Relaxed surfaces of Cu6ZnGe2 (P-62m)

Miller indices refer to the conventional cell with roughly a = 7.1 Å, c = 2.7 Å. A slab's termination, or an adsorbate's site, needn't be the most stable one. Unless it was free, the lattice is the bulk crystal's, which may come from another functional.

A (10-11) slab (60 Cu, 20 Ge and 10 Zn atoms), relaxed in r2SCAN with the first 32 atoms held:
90
Lattice="7.5341 0 0 0.9487 12.4536 0 0 0 26.3834" pbc="T T F"
Cu 2.428 2.499 11.22
Ge 1.423 4.736 11.151
Cu 6.669 8.726 11.22
Ge 5.665 10.963 11.151
Cu 4.015 4.686 11.617
Cu 8.257 10.912 11.617
Cu 6.669 5.08 11.967
Cu 3.376 11.306 11.967
Cu 4.247 0.824 12.318
Cu 0.955 7.051 12.318
Cu 6.948 0.906 12.714
Cu 3.656 7.132 12.714
Ge 5.665 2.995 12.784
Ge 2.372 9.222 12.784
Zn 1.897 1.003 13.192
Cu 0.723 3.225 13.192
Zn 6.139 7.23 13.192
Cu 4.964 9.452 13.192
Ge 2.372 5.238 13.6
Ge 6.613 11.465 13.6
Cu 3.376 3.001 13.669
Cu 7.618 9.228 13.669
Cu 4.964 5.187 14.065
Cu 1.671 11.414 14.065
Cu 7.618 5.581 14.416
Cu 4.325 11.808 14.416
Cu 5.196 1.326 14.767
Cu 1.903 7.553 14.767
Cu 0.363 1.407 15.163
Ge 6.613 3.497 15.232
Cu 4.604 7.634 15.163
Ge 3.321 9.724 15.232
Cu 5.094 3.986 7.535
Ge 3.805 1.967 7.611
Cu 6.627 6.048 7.837
Ge 7.96 8.124 7.767
Cu 3.461 12.382 7.872
Ge 0.342 4.035 8.117
Cu 1.693 6.087 8.134
Cu 6.014 12.365 8.137
Zn 4.203 6.19 8.188
Ge 4.67 10.321 8.277
Zn 1.001 12.337 8.299
Cu 6.435 2.077 8.493
Cu 3.072 8.373 8.495
Cu 1.513 2.012 8.761
Cu 5.688 8.204 8.76
Cu 2.967 4.14 9.147
Cu 7.176 10.319 9.147
Cu 2.554 10.782 9.552
Cu 5.895 4.555 9.72
Cu 3.361 0.368 10.088
Cu 7.571 6.598 10.058
Ge 4.642 2.505 10.178
Ge 1.348 8.766 10.2
Cu 2.721 6.648 10.342
Cu 6.032 0.417 10.372
Zn 0.962 0.494 10.735
Zn 5.174 6.735 10.741
Cu 7.379 2.735 10.796
Cu 4.053 8.99 10.792
Zn 2.834 1.518 15.641
Cu 1.609 3.707 15.576
Zn 7.096 7.722 15.65
Cu 5.869 9.911 15.608
Cu 4.295 3.475 16.028
Cu 1.022 9.725 16.025
Ge 3.345 5.796 16.168
Ge 7.565 12.039 16.187
Cu 5.84 5.665 16.294
Cu 2.544 11.917 16.338
Cu 5.152 12.159 16.681
Cu 1.015 5.96 16.806
Cu 3.012 8.072 17.222
Cu 6.245 1.895 17.258
Cu 1.302 1.865 17.622
Cu 5.577 8.161 17.629
Cu 2.65 4.143 17.867
Cu 7.009 10.315 17.917
Ge 7.684 3.943 18.064
Zn 0.624 8.129 18.079
Zn 3.822 1.979 18.185
Cu 2.112 10.204 18.232
Cu 5.238 4.039 18.256
Ge 4.576 10.25 18.332
Cu 6.739 6.128 18.481
Ge 4.291 6.244 18.629
Cu 3.503 12.365 18.585
Ge 1.048 12.385 18.735
Cu 5.2 0.024 18.829

A (10-11) slab (30 Cu, 10 Ge and 5 Zn atoms), relaxed in r2SCAN with the first 18 atoms held:
45
Lattice="7.0438 0 0 3.5219 6.6602 0 0 0 26.0329" pbc="T T F"
Cu 4.53 1.073 10.743
Zn 7.044 1.073 10.743
Cu 5.969 3.314 11.22
Ge 3.522 3.472 11.151
Cu 4.779 5.74 11.617
Cu 2.149 1.61 11.967
Cu 8.3 4.14 12.318
Cu 9.491 6.566 12.714
Ge 7.044 6.408 12.784
Cu 4.53 2.146 13.192
Zn 7.044 2.146 13.192
Ge 3.522 4.545 13.6
Cu 5.969 4.387 13.669
Cu 1.257 0.153 14.065
Cu 2.149 2.683 14.416
Cu 8.3 5.213 14.767
Ge 3.522 0.821 15.232
Cu 5.969 0.979 15.163
Cu 5.954 6.306 7.548
Ge 7.126 4.189 7.639
Cu 1.285 2.047 7.802
Ge 3.662 2.133 8.098
Cu 2.49 4.312 8.13
Zn 3.622 6.585 8.227
Cu 8.241 6.591 8.467
Cu 5.998 2.212 8.75
Cu 4.807 4.483 9.124
Cu 2.235 0.697 9.692
Cu 8.266 3.125 10.043
Ge 6.994 5.282 10.19
Cu 9.511 5.504 10.339
Cu 4.521 3.164 15.595
Zn 7.047 3.213 15.643
Cu 5.957 5.422 16.012
Ge 3.459 5.676 16.191
Cu 1.244 1.152 16.294
Cu 2.208 3.698 16.824
Cu 8.296 6.398 17.232
Cu 5.953 2.039 17.623
Cu 4.59 4.295 17.896
Ge 3.59 1.98 18.062
Zn 7.091 4.289 18.088
Cu 5.933 6.506 18.247
Cu 1.226 2.143 18.489
Ge 7.053 0.025 18.651

A (11-21) slab (30 Cu, 10 Ge and 5 Zn atoms), relaxed in r2SCAN with the first 13 atoms held:
45
Lattice="7.5341 0 0 -2.3439 7.1602 0 0 0 23.7226" pbc="T T F"
Ge 5.665 4.35 10.264
Ge 2.372 6.737 10.264
Zn 1.897 2.618 11.329
Cu 0.419 0.578 11.563
Cu 4.381 2.873 11.744
Cu 1.367 5.057 11.744
Cu 4.021 5.547 11.939
Cu 3.072 0.53 12.089
Cu -0.452 3.085 12.089
Ge 5.665 0.885 12.394
Ge -0.921 5.659 12.394
Zn 2.846 3.927 13.458
Cu 1.367 1.886 13.693
Zn 0.097 0.134 7.227
Cu 3.776 5.209 7.61
Cu 2.584 0.36 7.692
Cu -0.462 2.568 7.692
Ge 4.706 2.955 7.681
Ge 1.344 5.392 7.681
Cu 2.224 3.069 7.899
Cu 5.264 0.516 7.995
Cu -1.148 5.163 7.995
Zn 1.018 1.405 9.265
Cu 3.587 1.707 9.598
Cu 0.507 3.94 9.598
Cu 4.71 6.498 9.56
Cu 3.117 4.3 9.948
Cu 6.176 1.856 10.049
Cu -0.157 6.447 10.049
Cu 5.308 4.147 13.806
Cu 2.29 6.335 13.806
Cu 3.961 1.802 14.128
Cu 0.48 4.325 14.128
Cu 4.955 6.835 14.157
Ge 6.652 2.208 14.641
Ge 0.029 7.009 14.641
Cu 5.441 0.446 15.824
Zn 3.794 5.234 15.786
Cu -1.269 5.31 15.824
Cu 2.338 3.226 15.859
Cu 0.867 1.196 16.077
Cu 4.927 3.066 16.127
Cu 1.381 5.637 16.127
Ge 3.358 1.173 16.784
Ge 0.07 3.556 16.784

A (10-10) slab (18 Cu, 6 Ge and 3 Zn atoms), relaxed in r2SCAN:
27
Lattice="2.6735 0 0 0 7.0438 0 0 0 30.6936" pbc="T T F"
Ge 1.337 3.559 7.048
Cu 0 5.764 7.242
Cu 1.337 1.076 7.456
Cu 0 2.577 9.205
Zn 0 0.013 9.271
Cu 1.337 4.841 9.254
Cu 1.337 1.082 11.1
Ge 1.337 3.515 11.287
Cu 0 5.773 11.434
Cu 0 2.261 13.17
Ge 1.337 7.037 13.311
Cu 1.337 4.593 13.492
Cu 1.337 1.37 15.347
Zn 0 3.514 15.347
Cu 0 6.025 15.347
Cu 1.337 4.593 17.202
Ge 1.337 7.037 17.383
Cu 0 2.261 17.523
Cu 0 5.773 19.259
Ge 1.337 3.515 19.406
Cu 1.337 1.082 19.593
Zn 0 0.013 21.423
Cu 1.337 4.841 21.44
Cu 0 2.577 21.488
Cu 1.337 1.076 23.237
Cu 0 5.764 23.452
Ge 1.337 3.559 23.646

A (30-32) slab (60 Cu, 20 Ge and 10 Zn atoms), relaxed in r2SCAN with the first 36 atoms held:
90
Lattice="7.0438 0 0 0 14.6005 0 0 0 24.3825" pbc="T T F"
Cu 4.779 9.853 10.437
Cu 5.969 12.311 10.421
Zn 0 0 10.516
Cu 4.53 0 10.516
Ge 3.522 2.433 10.516
Cu 5.671 7.3 10.516
Ge 3.522 12.167 10.516
Cu 5.969 2.289 10.61
Cu 4.779 4.747 10.594
Cu 2.447 5.745 11.538
Cu 2.149 0.734 11.633
Cu 1.257 3.288 11.554
Ge 0 5.601 11.633
Cu 1.008 8.035 11.633
Zn 3.522 8.035 11.633
Ge 0 10.468 11.633
Cu 2.447 10.324 11.727
Cu 1.257 12.782 11.711
Zn 0 1.469 12.75
Cu 4.53 1.469 12.75
Ge 3.522 3.902 12.75
Cu 5.671 8.769 12.75
Cu 4.779 11.322 12.671
Ge 3.522 13.636 12.75
Cu 5.969 13.78 12.655
Cu 5.969 3.758 12.844
Cu 4.779 6.216 12.828
Cu 1.257 4.756 13.788
Cu 2.447 7.214 13.772
Cu 2.149 2.203 13.867
Ge 0 7.07 13.867
Cu 1.008 9.503 13.867
Zn 3.522 9.503 13.867
Ge 0 11.937 13.867
Cu 1.257 14.25 13.946
Cu 2.447 11.793 13.961
Ge 0.059 2.57 6.984
Ge 0.226 7.533 6.989
Zn 3.596 5.16 7.286
Cu 2.424 2.903 7.394
Cu 1.136 5.239 7.387
Cu 2.584 7.535 7.396
Cu 1.291 0.484 7.481
Cu 1.325 9.851 7.494
Cu 2.238 12.395 7.576
Ge 3.671 10.491 7.653
Ge 3.63 0.822 7.894
Zn 7.009 13.127 8.142
Cu 5.772 6.034 8.252
Cu 4.834 8.435 8.254
Cu 5.941 10.89 8.335
Cu 5.981 0.83 8.365
Cu 4.787 3.185 8.368
Cu 4.539 13.119 8.425
Ge 6.968 4.063 9.179
Ge 7.039 8.903 9.298
Zn 3.564 6.592 9.42
Cu 1.236 1.905 9.494
Cu 2.402 4.315 9.452
Cu 1.043 6.615 9.518
Cu 2.533 8.972 9.524
Cu 2.221 13.963 9.473
Cu 1.206 11.318 9.572
Cu 4.728 12.786 14.811
Cu 6.055 0.531 14.858
Cu 4.565 2.888 14.865
Cu 5.924 5.188 14.931
Cu 4.758 7.599 14.889
Cu 5.743 10.141 14.909
Zn 0.043 2.911 14.962
Ge 3.518 0.6 15.085
Ge 3.446 5.441 15.204
Cu 1.265 6.318 16.015
Cu 2.459 8.673 16.018
Cu 1.017 10.985 15.958
Cu 2.419 13.214 16.048
Cu 1.312 1.068 16.129
Cu 2.25 3.47 16.131
Zn 3.488 10.977 16.241
Ge 0.108 8.681 16.488
Ge 0.149 13.613 16.73
Cu 5.76 11.709 16.806
Cu 4.812 9.02 16.901
Cu 4.847 14.253 16.888
Cu 6.106 1.969 16.986
Cu 4.658 4.264 16.996
Cu 5.946 6.601 16.988
Zn 0.074 4.343 17.096
Ge 3.748 1.97 17.393
Ge 3.58 6.933 17.399
